Relaxed structures: Ta3MoS6Se2

In Ta3MoS6Se2, one S atom in 12 (site 2 of 3) was replaced by N or Sb. All runs used one cell of 24 atoms, in which the atoms and the lattice relaxed.

N substituting for S (site 2 of 3) in Ta3MoS6Se2 (Imm2), 1 in 12, relaxed in r2SCAN+D3(BJ):
24
Lattice="6.5982 -0.004 -0.0013 3.3002 -0.0073 -5.7415 -1.6573 12.2697 2.8814" pbc="T T T"
Ta 3.291 -0.002 -5.714
S 4.951 1.537 -4.813
S 8.245 1.552 -4.822
N 3.273 7.119 -4.007
S 3.302 4.44 -3.914
S 6.604 4.709 -3.902
Mo 8.246 -0.002 -2.979
Ta 4.816 6.212 -2.956
Ta 1.793 6.218 -2.944
Ta 4.946 12.253 -2.823
Se 3.298 1.627 -1.967
Se 6.597 1.639 -1.975
S 3.286 10.703 -1.934
S 6.592 10.7 -1.933
S 1.624 7.774 -1.06
S 4.97 7.755 -1.06
S 1.636 4.622 -1.043
S 4.97 4.641 -1.042
Ta 3.279 6.182 -0.185
Mo 3.289 12.255 -0.081
Ta 0.016 6.218 0.01
Se 1.626 10.617 0.915
Se 4.951 10.618 0.916
S 3.293 7.699 1.805

N substituting for S (site 2 of 3) in Ta3MoS6Se2 (Imm2), 1 in 12, relaxed in rVV10:
24
Lattice="6.6853 -0.0021 -0.0007 3.3432 -0.0097 -5.819 -1.6753 12.3175 2.9274" pbc="T T T"
Ta 3.341 -0.003 -5.795
S 5.017 1.561 -4.878
S 8.354 1.572 -4.888
N 3.331 7.152 -4.055
S 3.344 4.439 -3.966
S 6.687 4.709 -3.945
Mo 8.357 -0.001 -3.012
Ta 1.808 6.239 -2.986
Ta 4.882 6.235 -2.989
Ta 5.011 12.298 -2.857
Se 3.345 1.662 -1.993
Se 6.683 1.677 -2.001
S 3.335 10.723 -1.953
S 6.684 10.728 -1.95
S 1.655 4.632 -1.052
S 5.032 4.64 -1.051
S 1.651 7.817 -1.078
S 5.031 7.81 -1.078
Ta 3.334 6.204 -0.179
Mo 3.338 12.301 -0.074
Ta 0.006 6.252 0.015
Se 1.653 10.627 0.938
Se 5.022 10.629 0.94
S 3.339 7.746 1.832

N substituting for S (site 2 of 3) in Ta3MoS6Se2 (Imm2), 1 in 12, relaxed in HSE06+D3(BJ):
24
Lattice="6.505 -0.0034 -0.0003 3.2528 -0.0094 -5.6653 -1.6328 11.7598 2.8486" pbc="T T T"
Ta 9.709 -0.005 -5.641
S 8.123 1.583 -4.764
S 4.878 1.509 -4.738
N 3.218 6.873 -3.955
S 3.258 4.202 -3.856
S 6.514 4.452 -3.846
Mo 8.128 -0.002 -2.972
Ta 1.767 5.963 -2.896
Ta 4.759 5.955 -2.908
Ta 4.912 11.741 -2.778
Se 3.235 1.614 -1.95
Se 6.514 1.629 -1.96
S 3.237 10.215 -1.896
S 6.498 10.16 -1.907
S 1.622 4.358 -1.021
S 4.905 4.382 -1.023
S 1.609 7.521 -1.038
S 4.897 7.497 -1.04
Ta 3.231 5.928 -0.175
Ta 0.023 5.964 0.009
Mo 3.239 11.737 -0.042
Se 1.58 10.112 0.903
Se 4.901 10.113 0.906
S 3.247 7.444 1.787

Sb substituting for S (site 2 of 3) in Ta3MoS6Se2 (Imm2), 1 in 12, relaxed in r2SCAN+D3(BJ):
24
Lattice="6.6343 0.0001 0 3.3171 0.0128 -5.7453 -1.6583 12.4461 2.8475" pbc="T T T"
S 4.975 1.611 -4.859
S 8.293 1.598 -4.848
S 3.317 4.58 -3.912
S 6.635 4.599 -3.893
S 6.635 7.702 -3.907
Mo 8.293 0.037 -3.006
Mo 4.975 0.055 -3.018
Ta 4.944 6.121 -2.979
Ta 8.325 6.121 -2.978
Se 3.316 1.681 -2.007
Se 6.635 1.679 -2.006
S 3.318 10.949 -2.011
S 6.634 10.928 -2.013
S 1.639 4.604 -1.05
S 4.996 4.603 -1.049
S 1.656 7.699 -1.029
S 4.98 7.698 -1.029
Ta 3.317 6.154 -0.074
Ta 3.32 0.04 -0.005
Ta 6.631 0.038 -0.006
Ta 6.635 6.12 -0.038
Se 1.667 10.86 0.837
Se 4.968 10.859 0.837
Sb 0.001 8.281 1.885

Sb substituting for S (site 2 of 3) in Ta3MoS6Se2 (Imm2), 1 in 12, relaxed in rVV10:
24
Lattice="6.7228 0.0001 0.0001 3.3613 0.021 -5.8216 -1.6805 12.6172 2.8679" pbc="T T T"
S 8.404 1.648 -4.917
S 5.041 1.661 -4.93
S 3.361 4.625 -3.971
S 6.723 4.647 -3.952
S 6.723 7.798 -3.96
Sb 3.363 8.411 -3.914
Mo 5.042 0.087 -3.061
Mo 8.403 0.061 -3.051
Ta 5.011 6.184 -3.017
Ta 8.435 6.185 -3.016
S 3.362 11.127 -2.058
S 6.722 11.099 -2.065
Se 3.358 1.741 -2.035
Se 6.726 1.739 -2.034
S 1.661 4.648 -1.067
S 5.062 4.646 -1.066
S 1.679 7.794 -1.045
S 5.044 7.792 -1.045
Ta 3.361 6.223 -0.081
Ta 3.366 0.059 -0.013
Ta 6.718 0.056 -0.014
Ta 6.723 6.184 -0.045
Se 1.693 11.018 0.821
Se 5.03 11.017 0.821

Sb substituting for S (site 2 of 3) in Ta3MoS6Se2 (Imm2), 1 in 12, relaxed in HSE06+D3(BJ):
24
Lattice="6.5231 -0.0004 -0.0004 3.2619 -0.0033 -5.6443 -1.6317 11.8307 2.8304" pbc="T T T"
Ta 6.513 0.019 -5.635
S 4.891 1.591 -4.76
S 8.155 1.563 -4.748
S 3.262 4.276 -3.838
S 6.524 4.288 -3.819
S 6.524 7.415 -3.836
Mo 4.892 0.017 -2.974
Mo 8.153 0.008 -2.929
Ta 4.869 5.825 -2.926
Ta 8.178 5.824 -2.925
Se 3.271 1.644 -1.974
Se 6.513 1.645 -1.97
S 3.26 10.275 -1.939
S 6.521 10.283 -1.922
S 1.615 4.3 -1.027
S 4.909 4.301 -1.025
S 1.619 7.421 -1.008
S 4.906 7.42 -1.008
Ta 6.525 5.826 -0.054
Ta 3.261 5.865 -0.065
Ta 0.008 0.02 0.004
Se 1.635 10.224 0.872
Se 4.885 10.221 0.873
Sb 0 7.986 1.896
